Relaxed structures from a DFT study of B on C's site next to B on C's site in SiC (F-43m)

They can include metastable forms and reference structures, such as a clean host or a free molecule. Learned potentials proposed many of the starting structures, and made any amorphous part.

A periodic cell (B2C126Si128, charge -1, net moment 1 μB), relaxed in r2SCAN:
256
Lattice="-8.7134 8.7134 8.7134 8.7134 -8.7134 8.7134 8.7134 8.7134 -8.7134" pbc="T T T"
Si 8.716 6.581 -6.538
C 7.626 5.448 -5.448
C 5.447 7.625 -5.449
C 5.442 11.983 -5.443
Si 6.539 6.536 -4.361
Si 4.357 8.712 -4.359
Si 4.347 13.067 -4.346
C 3.269 3.272 -3.27
C 7.627 3.269 -3.27
C 5.447 5.447 -3.27
C 9.806 5.446 -3.272
C 3.268 7.621 -3.27
C 7.626 7.625 -3.269
C 5.446 9.799 -3.269
Si 4.359 2.184 -2.181
Si 8.717 2.181 -2.18
Si 13.07 2.177 -2.177
Si 2.179 4.359 -2.179
Si 6.539 4.358 -2.182
Si 10.893 4.356 -2.183
Si 4.358 6.535 -2.18
Si 8.717 6.533 -2.184
Si 6.537 8.712 -2.179
Si 4.354 10.891 -2.176
C 3.269 1.101 -1.091
C 7.631 1.098 -1.089
C 11.98 1.088 -1.087
C 1.088 3.272 -1.089
C 5.448 3.272 -1.091
C 9.805 3.27 -1.09
C 3.268 5.447 -1.09
C 7.627 5.446 -1.092
C 11.979 5.445 -1.09
C 1.088 7.622 -1.089
C 5.448 7.621 -1.091
C 3.269 9.794 -1.091
C 5.467 11.952 -1.083
B 3.248 14.122 -1.07
Si 4.37 0.024 0.005
Si 8.711 0 0.001
Si 13.071 0 0
Si 2.178 2.183 0
Si 6.541 2.187 0
Si 10.891 2.179 0
Si -0.001 4.359 0.002
Si 4.357 4.359 -0.002
Si 8.716 4.358 -0.001
Si 13.066 4.358 0.001
Si 2.178 6.536 0
Si 6.537 6.534 -0.002
Si 10.891 6.532 0
Si 4.359 8.711 0
Si 2.178 10.889 0
Si 6.543 10.877 0.002
Si 4.375 13.032 0.039
C 7.623 -1.088 1.09
C 16.321 -1.061 1.083
C 3.291 -1.03 1.113
C 1.086 1.101 1.092
C 5.457 1.108 1.093
C 9.802 1.088 1.088
C 14.152 1.098 1.089
C -1.093 3.272 1.091
C 3.267 3.272 1.089
C 7.627 3.272 1.088
C 11.977 3.27 1.091
C 1.088 5.447 1.09
C 5.444 5.447 1.086
C 9.804 5.445 1.09
C -1.092 7.621 1.091
C 3.267 7.622 1.09
C 7.63 7.618 1.089
C 1.087 9.794 1.091
C 5.46 9.783 1.094
C 3.298 11.915 1.12
B 1.108 14.122 1.07
Si 4.356 -2.18 2.178
Si 2.183 0.024 2.192
Si 6.534 0.002 2.178
Si 10.892 -0.006 2.173
Si 15.242 0.01 2.176
Si -0.003 2.184 2.181
Si 4.358 2.186 2.181
Si 8.713 2.177 2.177
Si 13.065 2.181 2.18
Si -2.183 4.358 2.183
Si 2.176 4.359 2.179
Si 6.533 4.359 2.176
Si 10.889 4.356 2.183
Si -0.003 6.535 2.181
Si 4.356 6.535 2.179
Si 8.714 6.532 2.18
Si -2.181 8.712 2.18
Si 2.178 8.711 2.181
Si 6.542 8.704 2.18
Si 0.001 10.891 2.177
Si 4.37 10.86 2.192
Si 2.217 13.032 2.197
Si -2.168 13.067 2.169
C 3.294 -3.273 3.289
C 7.631 -3.269 3.275
C 1.095 -1.061 3.284
C 5.447 -1.086 3.27
C 9.803 -1.096 3.262
C -1.092 1.094 3.27
C 3.27 1.108 3.279
C 7.623 1.087 3.265
C 11.979 1.079 3.258
C 1.087 3.272 3.271
C 5.445 3.272 3.267
C 9.799 3.263 3.265
C -1.092 5.447 3.27
C 3.264 5.447 3.267
C 7.617 5.444 3.261
C 11.977 5.446 3.273
C -3.271 7.625 3.269
C 1.087 7.621 3.27
C 5.447 7.619 3.269
C -1.091 9.799 3.269
C 3.271 9.783 3.282
C -3.266 11.983 3.265
C 1.094 11.952 3.29
C 5.453 11.971 3.275
Si 2.184 -2.18 4.348
Si 8.711 -0.009 4.35
Si 10.889 2.164 4.348
Si 0.009 13.067 4.346
Si 4.367 -4.359 4.363
Si 8.716 -4.355 4.358
Si 6.534 -2.18 4.356
Si 10.893 -2.18 4.354
Si 0.002 0.01 4.363
Si 4.356 0.002 4.356
Si -2.182 2.181 4.36
Si 2.177 2.187 4.364
Si 6.531 2.176 4.354
Si -0.005 4.358 4.361
Si 4.353 4.359 4.355
Si 8.702 4.354 4.35
Si -2.183 6.536 4.361
Si 2.176 6.534 4.36
Si 6.535 6.533 4.357
Si 10.885 6.533 4.365
Si -0.002 8.712 4.359
Si 4.358 8.704 4.364
Si -2.176 10.894 4.354
Si 2.18 10.877 4.366
Si -4.353 13.071 4.353
C 7.624 -5.442 5.447
C 9.805 -3.267 5.447
C 3.268 -1.088 5.446
C 7.622 -1.094 5.444
C 5.443 1.087 5.446
C 9.798 1.069 5.431
C 11.975 3.238 5.424
C -1.092 3.269 5.449
C 3.266 3.272 5.45
C 7.616 3.258 5.438
C -3.27 5.448 5.448
C 1.086 5.446 5.45
C 5.438 5.444 5.439
C 9.775 5.44 5.425
C -1.091 7.625 5.449
C 7.622 7.628 5.444
C -3.266 9.808 5.444
C 5.446 9.801 5.449
C 3.27 11.976 5.449
C 5.452 -3.269 5.453
C 1.089 1.098 5.453
C 3.266 7.618 5.452
C 1.089 9.792 5.455
Si 8.71 -6.527 6.533
Si 6.536 -4.355 6.538
Si 4.355 -2.181 6.533
Si 8.713 -2.178 6.535
Si 2.178 0 6.534
Si 6.527 -0.009 6.534
Si 10.891 -0.002 6.532
Si 8.699 2.147 6.522
Si -0.002 2.181 6.539
Si 4.355 2.177 6.535
Si 10.852 4.318 6.516
Si -2.19 4.354 6.544
Si 2.177 4.358 6.539
Si 6.528 4.354 6.524
Si -0.006 6.533 6.539
Si 4.358 6.532 6.537
Si 8.713 6.534 6.536
Si -4.36 6.581 6.538
Si -2.173 8.724 6.538
Si 2.177 8.708 6.54
Si 6.535 8.715 6.536
C 7.612 -7.606 7.621
C 5.441 -5.441 7.626
C 7.625 -3.267 7.627
C 1.092 -1.093 7.623
C 5.439 -1.096 7.625
C -1.08 1.079 7.625
C 3.265 1.088 7.625
C 7.609 1.069 7.62
C 9.771 3.201 7.594
C 1.087 3.27 7.627
C 5.443 3.263 7.621
C -1.095 5.446 7.628
C 3.268 5.445 7.626
C 7.602 5.44 7.598
C 1.087 7.62 7.628
C 5.445 7.625 7.624
C -3.252 7.652 7.631
Si 8.699 -8.689 8.709
Si 6.528 -6.527 8.714
Si 6.532 -2.18 8.716
Si 0.005 -0.006 8.713
Si 4.351 -0.006 8.715
Si 8.71 -0.002 8.714
Si 2.178 2.179 8.714
Si 6.526 2.164 8.711
Si 8.694 4.318 8.675
Si -0.005 4.356 8.716
Si 4.361 4.356 8.712
Si -2.188 6.533 8.72
Si 2.178 6.532 8.714
Si 6.543 6.533 8.708
Si -6.536 6.658 8.714
C 5.442 -3.267 9.805
C 3.263 -1.093 9.804
C 1.09 1.088 9.802
C 5.436 1.079 9.802
C 7.602 3.238 9.797
C -1.087 3.263 9.806
C 3.268 3.27 9.8
C -3.247 5.44 9.829
C 1.088 5.445 9.801
C 5.45 5.446 9.799
C 3.269 7.62 9.799
Si 4.352 -2.18 10.898
Si 2.177 0 10.893
Si 0.001 2.177 10.892
Si 4.358 2.181 10.888
Si -2.173 4.354 10.903
Si 2.179 4.358 10.888
Si -0.002 6.532 10.89
Si 4.362 6.533 10.888
C 1.088 -1.088 11.981
C -1.087 1.087 11.981
C 3.267 1.098 11.974
C 1.09 3.272 11.977
C 3.27 5.446 11.978
Si 0 0.002 13.071
Si 4.353 0.01 13.064
Si -2.176 2.176 13.073
Si 2.178 2.187 13.064
C 3.261 -1.061 14.143
C 1.085 1.108 14.148
Si 2.173 0.024 15.235
C 1.065 -1.03 16.314
